Relaxed structures from a DFT study of these cases:
- imidazole adsorbed on methylated amorphous SiO2 (a model of SiOCH), with 2.8 Si-CH3 and 1.4 OH per nm²
- the reaction OH* + imidazole → N2C3H3* + H2O on methylated amorphous SiO2 (a model of SiOCH), with 2.8 Si-CH3 and 1.4 OH per nm²
- the reaction imidazole → N2C3H3* + H* (by N-H scission, opening one of the surface's Si-O bonds) on methylated amorphous SiO2 (a model of SiOCH), with 2.8 Si-CH3 and 1.4 OH per nm²

They can include metastable forms and reference structures, such as a clean host or a free molecule. Learned potentials proposed many of the starting structures, and made any amorphous part.

A slab (C7H24N2O56Si29), relaxed in r2SCAN+rVV10 with the first 34 atoms held:
118
Lattice="12.0481 0 0 -0.1842 12.0409 0 0 0 30" pbc="T T F"
H 6.495 8.504 6
H 1.397 2.37 6.221
H 5.891 4.253 6.189
H 11.44 11.547 6.236
O 0.269 11.59 6.618
O 0.771 2.226 6.933
O 8.161 3.645 7.092
H 10.634 4.226 7.212
Si 6.606 3.958 7.436
Si 6.571 8.685 7.449
Si 0.771 0.764 7.654
O 7.192 10.182 7.744
H 2.94 4.14 7.884
Si 9.444 3.98 8.027
O 5.941 2.668 8.148
O 7.549 7.546 8.092
O 5.076 8.57 8.086
O 2.237 0.405 8.21
O 6.488 5.182 8.481
O 9.145 0.083 8.704
O 11.695 0.874 8.784
O 9.067 5.368 8.81
O 3.884 10.753 8.875
O 9.703 2.679 8.951
Si 7.654 6.183 8.968
Si 7.948 10.878 9
Si 3.326 0.06 9.346
Si 10.2 1.178 9.301
Si 4.285 9.267 9.312
O 8.806 9.659 9.647
O 2.968 8.441 9.835
O 6.863 11.426 10.101
O 5.329 9.28 10.562
O 2.308 11.819 10.685
Si 3.004 4.305 9.33
O 3.006 5.899 9.477
O 4.477 1.162 9.664
Si 5.363 2.52 9.669
O 4.367 3.741 9.991
O 1.776 3.623 10.143
O 7.303 6.472 10.513
Si 2.843 7.028 10.591
O 6.535 2.656 10.806
O 10.331 1.091 10.905
Si 9.212 9.486 11.211
O 1.408 6.795 11.317
O 10.692 10.029 11.472
O 11.728 3.258 11.578
O 4.131 7.039 11.592
Si 1.299 3.322 11.663
O 9.02 7.973 11.721
Si 7.104 11.472 11.71
O 9.05 3.15 11.903
Si 7.672 7.1 11.948
Si 4.969 8.406 11.919
O 7.93 0.86 12.024
Si 10.476 2.312 11.96
Si 7.578 2.421 12.031
Si 2.012 0.304 12.129
O 8.189 10.361 12.096
O 1.987 1.936 12.174
O 0.325 11.841 12.335
O 6.41 7.977 12.518
O 1.707 4.573 12.649
Si 1.172 6.119 12.783
Si 11.448 10.607 12.78
O 5.884 11.277 12.756
O 3.985 9.262 12.871
O 7.981 5.962 13.025
O 0.311 9.355 13.249
O 2.757 11.636 13.256
O 10.776 1.784 13.442
O 11.724 6.091 13.418
O 7.039 2.74 13.533
H 9.252 3.917 13.719
O 1.943 7.176 13.766
O 10.425 11.217 13.886
Si 3.357 10.294 13.953
Si 1.142 8.495 14.343
Si 5.985 11.229 14.414
Si 10.31 0.666 14.537
O 9.175 4.292 14.607
Si 8.499 5.781 14.56
O 8.722 0.93 14.721
H 3.798 3.276 14.654
H 8.282 10.328 14.696
H 7.032 9.09 14.761
Si 7.396 1.844 14.888
H 1.045 3.167 14.919
O 9.69 6.846 14.915
O 2.269 9.52 14.883
O 6.211 0.717 14.966
Si 11.281 6.519 14.968
O 4.539 10.72 14.953
C 7.282 10.109 15.061
C 3.159 2.586 15.179
C 1.802 2.511 15.313
H 6.24 5.444 15.444
O 0.049 7.898 15.373
C 7.11 6.034 15.735
H 6.817 7.085 15.73
H 4.615 1.18 15.806
N 3.653 1.499 15.851
O 10.985 0.846 15.96
N 1.47 1.398 16.041
H 11.28 4.281 16.02
H 11.985 0.988 16.069
C 11.724 5.254 16.226
H 7.286 10.155 16.153
C 2.608 0.802 16.341
H 0.759 5.144 16.301
C 7.312 2.74 16.486
H 6.413 3.352 16.569
H 8.183 3.364 16.658
H 7.383 5.772 16.758
H 2.532 11.92 16.885
H 11.367 5.593 17.202
H 7.271 1.98 17.27

A slab (C7H24N2O56Si29), relaxed in r2SCAN+rVV10 with the first 34 atoms held:
118
Lattice="12.0481 0 0 -0.1842 12.0409 0 0 0 30" pbc="T T F"
H 6.495 8.504 6
H 1.397 2.37 6.221
H 5.891 4.253 6.189
H 11.44 11.547 6.236
O 0.269 11.59 6.618
O 0.771 2.226 6.933
O 8.161 3.645 7.092
H 10.634 4.226 7.212
Si 6.606 3.958 7.436
Si 6.571 8.685 7.449
Si 0.771 0.764 7.654
O 7.192 10.182 7.744
H 2.94 4.14 7.884
Si 9.444 3.98 8.027
O 5.941 2.668 8.148
O 7.549 7.546 8.092
O 5.076 8.57 8.086
O 2.237 0.405 8.21
O 6.488 5.182 8.481
O 9.145 0.083 8.704
O 11.695 0.874 8.784
O 9.067 5.368 8.81
O 3.884 10.753 8.875
O 9.703 2.679 8.951
Si 7.654 6.183 8.968
Si 7.948 10.878 9
Si 3.326 0.06 9.346
Si 10.2 1.178 9.301
Si 4.285 9.267 9.312
O 8.806 9.659 9.647
O 2.968 8.441 9.835
O 6.863 11.426 10.101
O 5.329 9.28 10.562
O 2.308 11.819 10.685
Si 3.01 4.297 9.331
O 3.007 5.892 9.466
O 4.473 1.164 9.665
Si 5.364 2.518 9.667
O 4.378 3.745 9.99
O 1.799 3.594 10.154
O 7.309 6.466 10.517
Si 2.849 7.022 10.579
O 6.54 2.648 10.796
O 10.327 1.087 10.904
Si 9.206 9.489 11.215
O 1.41 6.784 11.291
O 10.679 10.041 11.496
O 11.732 3.246 11.558
O 4.138 7.029 11.579
Si 1.301 3.31 11.671
O 9.021 7.974 11.72
Si 7.098 11.474 11.71
Si 10.47 2.318 11.947
O 9.046 3.155 11.886
Si 4.972 8.397 11.916
O 7.93 0.86 12.03
Si 7.577 2.423 12.024
Si 7.679 7.095 11.952
Si 2.01 0.287 12.135
O 8.175 10.356 12.098
O 1.981 1.926 12.225
O 0.323 11.83 12.347
O 6.411 7.966 12.517
O 1.697 4.567 12.649
O 5.87 11.285 12.746
Si 1.162 6.117 12.757
Si 11.428 10.614 12.81
O 3.983 9.246 12.868
O 8.005 5.966 13.035
O 0.266 9.355 13.303
O 2.755 11.615 13.258
O 10.76 1.806 13.435
O 11.704 6.112 13.36
O 7.028 2.756 13.516
H 9.233 3.891 13.726
O 1.933 7.172 13.74
O 10.412 11.251 13.91
Si 3.355 10.27 13.958
Si 1.13 8.474 14.355
Si 5.968 11.25 14.405
Si 10.291 0.707 14.545
O 9.14 4.255 14.617
Si 8.501 5.76 14.575
O 8.698 0.959 14.73
H 8.281 10.382 14.698
H 2.424 2.199 14.82
H 7.043 9.132 14.762
O 6.165 0.748 14.937
Si 7.364 1.867 14.879
Si 11.31 6.458 14.944
O 2.267 9.494 14.883
O 4.54 10.702 14.947
O 9.718 6.782 14.961
C 7.283 10.155 15.06
H 6.222 5.481 15.428
O 0.067 7.832 15.391
C 2.48 1.622 15.73
C 7.104 6.046 15.732
H 6.841 7.105 15.723
H 4.555 1.246 15.826
H 11.413 4.139 15.773
O 10.968 0.93 15.958
H 0.885 5.012 16.043
H 11.961 1.088 16.11
C 11.843 5.098 16.06
H 7.282 10.203 16.151
N 3.643 1.204 16.27
N 1.455 1.218 16.455
C 7.256 2.754 16.482
H 6.368 3.384 16.547
H 8.136 3.357 16.682
H 7.356 5.778 16.758
H 11.552 5.31 17.091
H 7.179 1.989 17.26
C 3.346 0.476 17.393
C 1.985 0.499 17.498
H 4.111 0.009 17.987
H 1.353 0.046 18.244

A slab (C7H24N2O56Si29), relaxed in r2SCAN+rVV10 with the first 34 atoms held:
118
Lattice="12.0481 0 0 -0.1842 12.0409 0 0 0 30" pbc="T T F"
H 6.495 8.504 6
H 1.397 2.37 6.221
H 5.891 4.253 6.189
H 11.44 11.547 6.236
O 0.269 11.59 6.618
O 0.771 2.226 6.933
O 8.161 3.645 7.092
H 10.634 4.226 7.212
Si 6.606 3.958 7.436
Si 6.571 8.685 7.449
Si 0.771 0.764 7.654
O 7.192 10.182 7.744
H 2.94 4.14 7.884
Si 9.444 3.98 8.027
O 5.941 2.668 8.148
O 7.549 7.546 8.092
O 5.076 8.57 8.086
O 2.237 0.405 8.21
O 6.488 5.182 8.481
O 9.145 0.083 8.704
O 11.695 0.874 8.784
O 9.067 5.368 8.81
O 3.884 10.753 8.875
O 9.703 2.679 8.951
Si 7.654 6.183 8.968
Si 7.948 10.878 9
Si 3.326 0.06 9.346
Si 10.2 1.178 9.301
Si 4.285 9.267 9.312
O 8.806 9.659 9.647
O 2.968 8.441 9.835
O 6.863 11.426 10.101
O 5.329 9.28 10.562
O 2.308 11.819 10.685
Si 3.011 4.307 9.329
O 3.017 5.9 9.474
O 4.476 1.163 9.664
Si 5.367 2.517 9.672
O 4.37 3.739 9.993
O 1.781 3.629 10.144
O 7.301 6.472 10.513
Si 2.849 7.028 10.589
O 6.537 2.654 10.81
O 10.335 1.089 10.904
Si 9.211 9.486 11.211
O 1.411 6.78 11.308
O 10.695 10.024 11.461
O 11.732 3.257 11.584
O 4.131 7.04 11.596
Si 1.302 3.318 11.658
O 9.019 7.972 11.72
Si 7.099 11.469 11.714
O 9.055 3.147 11.898
Si 7.67 7.102 11.947
Si 4.966 8.413 11.923
O 7.931 0.857 12.026
Si 10.476 2.308 11.959
Si 7.581 2.419 12.036
Si 2.016 0.298 12.132
O 8.191 10.362 12.095
O 1.992 1.937 12.183
O 0.326 11.839 12.329
O 6.408 7.977 12.518
O 1.714 4.566 12.661
Si 1.168 6.119 12.777
Si 11.455 10.597 12.768
O 5.88 11.272 12.757
O 3.974 9.264 12.867
O 7.98 5.963 13.024
O 0.321 9.344 13.231
O 2.757 11.638 13.259
O 10.783 1.774 13.439
O 11.722 6.085 13.41
O 7.064 2.748 13.54
H 9.226 3.911 13.714
O 1.945 7.166 13.763
O 10.431 11.201 13.876
Si 3.359 10.299 13.962
Si 1.147 8.494 14.337
Si 5.974 11.246 14.424
Si 10.319 0.647 14.53
H 3.048 3.796 14.5
H 0.683 2.916 14.646
O 9.197 4.304 14.598
Si 8.504 5.784 14.557
O 8.74 0.922 14.729
H 7.03 9.103 14.736
H 8.276 10.345 14.719
Si 7.404 1.831 14.892
O 9.693 6.851 14.914
O 2.267 9.517 14.88
O 6.214 0.73 14.951
Si 11.282 6.52 14.962
O 4.538 10.711 14.957
N 2.777 3.03 15.097
C 7.271 10.116 15.063
C 1.535 2.506 15.162
H 6.242 5.459 15.442
O 0.051 7.896 15.361
C 7.116 6.044 15.733
H 6.831 7.098 15.725
O 11.022 0.82 15.944
N 1.515 1.443 15.938
C 3.6 2.25 15.87
H 12.021 0.907 16.037
H 4.652 2.44 15.961
H 11.262 4.293 16.044
C 11.736 5.257 16.218
H 7.257 10.137 16.155
H 0.771 5.119 16.256
C 2.802 1.27 16.386
C 7.39 2.736 16.489
H 6.592 3.473 16.566
H 8.338 3.235 16.671
H 7.389 5.783 16.756
H 3.074 0.455 17.034
H 11.429 5.618 17.203
H 7.234 1.991 17.273

A slab (C7H24N2O56Si29), relaxed in r2SCAN+rVV10 with the first 34 atoms held:
118
Lattice="12.0481 0 0 -0.1842 12.0409 0 0 0 30" pbc="T T F"
H 6.495 8.504 6
H 1.397 2.37 6.221
H 5.891 4.253 6.189
H 11.44 11.547 6.236
O 0.269 11.59 6.618
O 0.771 2.226 6.933
O 8.161 3.645 7.092
H 10.634 4.226 7.212
Si 6.606 3.958 7.436
Si 6.571 8.685 7.449
Si 0.771 0.764 7.654
O 7.192 10.182 7.744
H 2.94 4.14 7.884
Si 9.444 3.98 8.027
O 5.941 2.668 8.148
O 7.549 7.546 8.092
O 5.076 8.57 8.086
O 2.237 0.405 8.21
O 6.488 5.182 8.481
O 9.145 0.083 8.704
O 11.695 0.874 8.784
O 9.067 5.368 8.81
O 3.884 10.753 8.875
O 9.703 2.679 8.951
Si 7.654 6.183 8.968
Si 7.948 10.878 9
Si 3.326 0.06 9.346
Si 10.2 1.178 9.301
Si 4.285 9.267 9.312
O 8.806 9.659 9.647
O 2.968 8.441 9.835
O 6.863 11.426 10.101
O 5.329 9.28 10.562
O 2.308 11.819 10.685
Si 3.006 4.295 9.331
O 3 5.89 9.468
O 4.473 1.164 9.663
Si 5.363 2.518 9.668
O 4.377 3.746 9.989
O 1.795 3.591 10.151
O 7.309 6.465 10.516
Si 2.845 7.022 10.578
O 6.536 2.642 10.8
O 10.321 1.086 10.904
Si 9.202 9.49 11.217
O 1.404 6.794 11.291
O 10.672 10.043 11.506
O 11.725 3.246 11.552
O 4.136 7.027 11.577
Si 1.295 3.308 11.669
O 9.021 7.974 11.72
Si 7.091 11.475 11.711
Si 10.462 2.32 11.944
O 9.039 3.155 11.882
Si 4.975 8.391 11.911
O 7.923 0.857 12.045
Si 7.571 2.422 12.031
Si 7.681 7.092 11.951
Si 2.005 0.291 12.133
O 8.167 10.354 12.099
O 1.974 1.926 12.219
O 0.319 11.83 12.347
O 6.412 7.96 12.517
O 1.686 4.572 12.64
O 5.858 11.282 12.742
Si 1.154 6.117 12.751
Si 11.426 10.617 12.817
O 3.989 9.244 12.862
O 8.011 5.964 13.033
O 0.265 9.358 13.31
O 2.745 11.612 13.262
O 10.75 1.808 13.43
O 11.694 6.119 13.358
O 7.031 2.764 13.523
H 9.224 3.88 13.742
O 1.926 7.165 13.742
Si 3.357 10.267 13.944
O 10.415 11.251 13.926
Si 1.129 8.47 14.355
Si 5.964 11.266 14.401
Si 10.298 0.714 14.549
O 9.151 4.264 14.626
Si 8.503 5.763 14.573
H 7.047 9.135 14.733
H 8.274 10.394 14.697
O 8.715 0.995 14.764
O 6.174 0.744 14.941
Si 7.35 1.871 14.891
Si 11.305 6.461 14.942
O 2.281 9.476 14.872
O 4.534 10.704 14.948
O 9.714 6.791 14.968
C 7.275 10.155 15.048
H 6.219 5.485 15.414
O 0.067 7.833 15.396
C 7.097 6.054 15.721
H 6.835 7.114 15.701
H 11.427 4.139 15.764
O 11.039 0.958 15.929
H 0.885 5.032 16.047
H 2.619 0.736 16.098
C 11.842 5.102 16.057
H 7.271 10.187 16.141
H 11.805 0.408 16.294
C 7.236 2.772 16.485
H 6.341 3.392 16.537
H 8.111 3.383 16.683
C 2.079 11.965 16.712
H 7.345 5.791 16.75
N 0.819 11.648 16.929
H 11.539 5.309 17.086
H 3.897 11.066 17.212
H 7.159 2.013 17.267
N 2.902 11.115 17.36
C 0.836 10.538 17.735
C 2.128 10.187 18.006
H -0.075 10.061 18.057
H 2.555 9.379 18.573

A slab (C7H24N2O56Si29), relaxed in r2SCAN+rVV10 with the first 34 atoms held:
118
Lattice="12.0481 0 0 -0.1842 12.0409 0 0 0 30" pbc="T T F"
H 6.495 8.504 6
H 1.397 2.37 6.221
H 5.891 4.253 6.189
H 11.44 11.547 6.236
O 0.269 11.59 6.618
O 0.771 2.226 6.933
O 8.161 3.645 7.092
H 10.634 4.226 7.212
Si 6.606 3.958 7.436
Si 6.571 8.685 7.449
Si 0.771 0.764 7.654
O 7.192 10.182 7.744
H 2.94 4.14 7.884
Si 9.444 3.98 8.027
O 5.941 2.668 8.148
O 7.549 7.546 8.092
O 5.076 8.57 8.086
O 2.237 0.405 8.21
O 6.488 5.182 8.481
O 9.145 0.083 8.704
O 11.695 0.874 8.784
O 9.067 5.368 8.81
O 3.884 10.753 8.875
O 9.703 2.679 8.951
Si 7.654 6.183 8.968
Si 7.948 10.878 9
Si 3.326 0.06 9.346
Si 10.2 1.178 9.301
Si 4.285 9.267 9.312
O 8.806 9.659 9.647
O 2.968 8.441 9.835
O 6.863 11.426 10.101
O 5.329 9.28 10.562
O 2.308 11.819 10.685
Si 3.007 4.296 9.333
O 2.974 5.888 9.497
O 4.472 1.167 9.664
Si 5.365 2.519 9.671
O 4.384 3.753 9.989
O 1.802 3.565 10.138
O 7.298 6.468 10.512
Si 2.829 7.032 10.6
O 6.53 2.629 10.819
O 10.329 1.091 10.903
Si 9.208 9.476 11.211
O 1.398 6.821 11.335
O 11.734 3.268 11.546
O 10.685 10.023 11.479
O 4.128 7.038 11.591
Si 1.307 3.319 11.665
O 9.017 7.963 11.717
Si 7.105 11.467 11.71
Si 10.474 2.338 11.926
O 9.044 3.158 11.871
Si 7.668 7.091 11.948
Si 4.968 8.403 11.919
Si 7.585 2.413 12.037
Si 2.005 0.3 12.13
O 7.941 0.848 12.057
O 8.185 10.351 12.096
O 1.974 1.932 12.221
O 0.315 11.841 12.33
O 6.409 7.972 12.516
O 1.719 4.586 12.612
O 5.876 11.266 12.742
Si 1.174 6.118 12.798
Si 11.443 10.605 12.781
O 3.991 9.256 12.881
O 7.972 5.951 13.023
O 0.303 9.365 13.271
O 2.742 11.623 13.255
O 10.768 1.82 13.413
O 11.729 6.08 13.435
O 7.075 2.739 13.545
H 9.27 3.929 13.748
O 1.942 7.184 13.774
O 10.414 11.241 13.88
Si 3.352 10.287 13.957
H 4.008 3.406 14.395
Si 1.137 8.492 14.358
Si 5.987 11.222 14.4
Si 10.344 0.7 14.503
O 9.15 4.296 14.633
Si 8.487 5.792 14.564
H 7.062 9.084 14.705
H 8.283 10.348 14.716
O 8.789 0.979 14.839
O 6.247 0.708 14.935
Si 7.411 1.853 14.914
O 9.678 6.863 14.89
O 2.267 9.521 14.892
O 4.528 10.753 14.946
Si 11.269 6.519 14.98
C 7.279 10.097 15.046
C 3.363 2.953 15.133
H 4.346 1.098 15.361
O 0.039 7.9 15.381
H 6.238 5.437 15.473
N 3.564 1.695 15.598
N 2.296 3.504 15.669
C 7.099 6.053 15.737
H 6.784 7.098 15.704
H 0.062 1.173 15.814
O 11.187 0.89 15.864
H 11.197 4.307 16.04
H 7.251 10.109 16.138
H 0.704 5.116 16.29
C 11.671 5.265 16.25
C 2.562 1.419 16.488
C 1.789 2.555 16.523
C 7.249 2.753 16.501
H 6.323 3.328 16.547
H 8.09 3.41 16.701
H 7.383 5.829 16.766
H 2.506 0.48 17.013
H 0.922 2.753 17.134
H 11.33 5.623 17.225
H 7.204 1.995 17.288

A slab (C7H24N2O56Si29), relaxed in r2SCAN+rVV10 with the first 34 atoms held:
118
Lattice="12.0481 0 0 -0.1842 12.0409 0 0 0 30" pbc="T T F"
H 6.495 8.504 6
H 1.397 2.37 6.221
H 5.891 4.253 6.189
H 11.44 11.547 6.236
O 0.269 11.59 6.618
O 0.771 2.226 6.933
O 8.161 3.645 7.092
H 10.634 4.226 7.212
Si 6.606 3.958 7.436
Si 6.571 8.685 7.449
Si 0.771 0.764 7.654
O 7.192 10.182 7.744
H 2.94 4.14 7.884
Si 9.444 3.98 8.027
O 5.941 2.668 8.148
O 7.549 7.546 8.092
O 5.076 8.57 8.086
O 2.237 0.405 8.21
O 6.488 5.182 8.481
O 9.145 0.083 8.704
O 11.695 0.874 8.784
O 9.067 5.368 8.81
O 3.884 10.753 8.875
O 9.703 2.679 8.951
Si 7.654 6.183 8.968
Si 7.948 10.878 9
Si 3.326 0.06 9.346
Si 10.2 1.178 9.301
Si 4.285 9.267 9.312
O 8.806 9.659 9.647
O 2.968 8.441 9.835
O 6.863 11.426 10.101
O 5.329 9.28 10.562
O 2.308 11.819 10.685
Si 3.007 4.297 9.334
O 2.982 5.889 9.492
O 4.472 1.166 9.664
Si 5.365 2.518 9.67
O 4.382 3.75 9.988
O 1.801 3.574 10.143
O 7.299 6.468 10.512
Si 2.833 7.03 10.597
O 6.532 2.629 10.816
O 10.328 1.091 10.903
Si 9.208 9.477 11.211
O 1.401 6.816 11.33
O 10.685 10.025 11.478
O 11.733 3.264 11.551
O 4.13 7.038 11.589
Si 1.306 3.32 11.668
O 9.018 7.964 11.717
Si 7.104 11.467 11.71
Si 10.473 2.335 11.929
O 9.043 3.157 11.873
Si 7.67 7.092 11.948
Si 4.969 8.402 11.918
Si 7.583 2.412 12.037
Si 2.005 0.301 12.129
O 7.94 0.847 12.056
O 8.184 10.351 12.096
O 1.976 1.932 12.218
O 0.314 11.843 12.331
O 6.411 7.973 12.516
O 1.715 4.584 12.62
O 5.875 11.266 12.742
Si 1.172 6.119 12.793
Si 11.442 10.607 12.781
O 3.992 9.256 12.881
O 7.975 5.953 13.025
O 0.303 9.367 13.271
O 2.741 11.622 13.255
O 10.762 1.816 13.417
O 11.723 6.091 13.422
O 7.07 2.738 13.544
H 9.258 3.924 13.746
O 1.94 7.183 13.77
O 10.414 11.24 13.882
Si 3.351 10.285 13.955
Si 1.136 8.492 14.355
Si 5.984 11.226 14.399
Si 10.334 0.698 14.507
H 4.055 3.214 14.497
O 9.146 4.292 14.632
Si 8.486 5.789 14.566
H 7.043 9.083 14.715
H 8.277 10.336 14.708
O 8.777 0.974 14.833
O 6.236 0.711 14.936
Si 7.402 1.853 14.913
O 9.681 6.854 14.899
O 2.266 9.518 14.891
O 4.526 10.751 14.947
Si 11.272 6.515 14.973
C 7.272 10.097 15.046
C 3.375 2.81 15.232
O 0.038 7.898 15.378
H 4.272 0.924 15.529
H 6.221 5.473 15.456
N 3.519 1.564 15.745
N 2.316 3.417 15.721
C 7.098 6.057 15.738
H 6.814 7.111 15.732
H 0.046 1.138 15.844
O 11.161 0.889 15.876
H 11.208 4.297 16.014
H 7.252 10.117 16.138
H 0.731 5.083 16.221
C 11.7 5.247 16.22
C 7.248 2.756 16.499
H 6.337 3.355 16.535
C 2.486 1.354 16.617
C 1.755 2.517 16.593
H 8.104 3.393 16.703
H 7.374 5.798 16.762
H 2.385 0.437 17.173
H 0.88 2.766 17.173
H 11.397 5.597 17.21
H 7.178 2.002 17.287

A slab (C7H22N2O55Si29), relaxed in r2SCAN+rVV10 with the first 34 atoms held:
115
Lattice="12.0481 0 0 -0.1842 12.0409 0 0 0 30" pbc="T T F"
H 6.495 8.504 6
H 1.397 2.37 6.221
H 5.891 4.253 6.189
H 11.44 11.547 6.235
O 0.269 11.591 6.618
O 0.771 2.226 6.933
O 8.161 3.645 7.092
H 10.633 4.226 7.212
Si 6.606 3.958 7.436
Si 6.571 8.685 7.449
Si 0.771 0.764 7.654
O 7.192 10.182 7.744
H 2.94 4.14 7.884
Si 9.444 3.98 8.027
O 5.941 2.668 8.148
O 7.549 7.546 8.092
O 5.076 8.57 8.086
O 2.237 0.405 8.21
O 6.488 5.182 8.481
O 9.145 0.083 8.704
O 11.695 0.874 8.784
O 9.067 5.368 8.81
O 3.884 10.753 8.875
O 9.703 2.679 8.951
Si 7.654 6.183 8.968
Si 7.948 10.878 9.001
Si 3.326 0.06 9.346
Si 10.2 1.178 9.301
Si 4.285 9.267 9.312
O 8.806 9.659 9.647
O 2.968 8.441 9.835
O 6.863 11.426 10.101
O 5.329 9.28 10.562
O 2.308 11.819 10.685
Si 3.013 4.299 9.332
O 3.008 5.893 9.47
O 4.473 1.164 9.661
Si 5.365 2.515 9.668
O 4.382 3.745 9.99
O 1.799 3.599 10.152
O 7.308 6.464 10.517
Si 2.849 7.024 10.582
O 6.537 2.625 10.804
O 10.322 1.086 10.904
Si 9.204 9.48 11.211
O 1.408 6.796 11.293
O 10.686 10.027 11.469
O 11.729 3.255 11.551
O 4.138 7.031 11.58
Si 1.302 3.317 11.67
O 9.018 7.97 11.722
Si 7.093 11.466 11.714
Si 10.464 2.334 11.925
O 9.039 3.155 11.869
Si 4.968 8.402 11.919
Si 7.575 2.416 12.035
Si 7.674 7.09 11.954
Si 2.012 0.297 12.134
O 7.927 0.848 12.074
O 8.189 10.361 12.096
O 1.973 1.931 12.214
O 0.316 11.841 12.333
O 6.41 7.967 12.517
O 1.685 4.578 12.644
O 5.865 11.25 12.738
Si 1.156 6.125 12.757
Si 11.443 10.604 12.769
O 3.968 9.246 12.864
O 8.003 5.96 13.035
O 0.285 9.362 13.279
O 2.738 11.616 13.262
O 10.747 1.809 13.418
O 11.694 6.133 13.354
O 7.064 2.773 13.532
O 1.929 7.173 13.746
H 9.219 3.889 13.766
O 10.409 11.236 13.876
Si 3.356 10.279 13.959
Si 1.134 8.481 14.349
Si 5.966 11.24 14.406
Si 10.281 0.682 14.477
O 9.154 4.277 14.648
Si 8.494 5.775 14.581
H 7.07 9.119 14.723
H 8.286 10.384 14.724
O 6.215 0.728 14.903
O 8.764 1.043 14.859
Si 7.345 1.881 14.906
Si 11.298 6.49 14.937
O 2.26 9.506 14.881
O 4.539 10.7 14.945
O 9.705 6.81 14.952
C 7.281 10.137 15.054
H 6.226 5.456 15.442
O 0.046 7.871 15.374
H 0.635 11.514 15.573
H 11.493 4.17 15.731
C 7.087 6.064 15.723
H 6.788 7.113 15.665
N 11.216 0.812 15.929
H 0.891 5.121 16.103
C 11.847 5.145 16.059
H 7.252 10.155 16.146
C 0.376 0.214 16.221
C 7.159 2.782 16.489
H 6.199 3.298 16.53
H 7.953 3.496 16.686
H 7.341 5.853 16.762
C 10.98 1.682 16.985
H 10.094 2.293 17.018
H 11.486 5.316 17.076
N 0.888 0.63 17.348
H 7.155 2.029 17.281
C -0.009 1.552 17.834
H 0.158 2.059 18.77
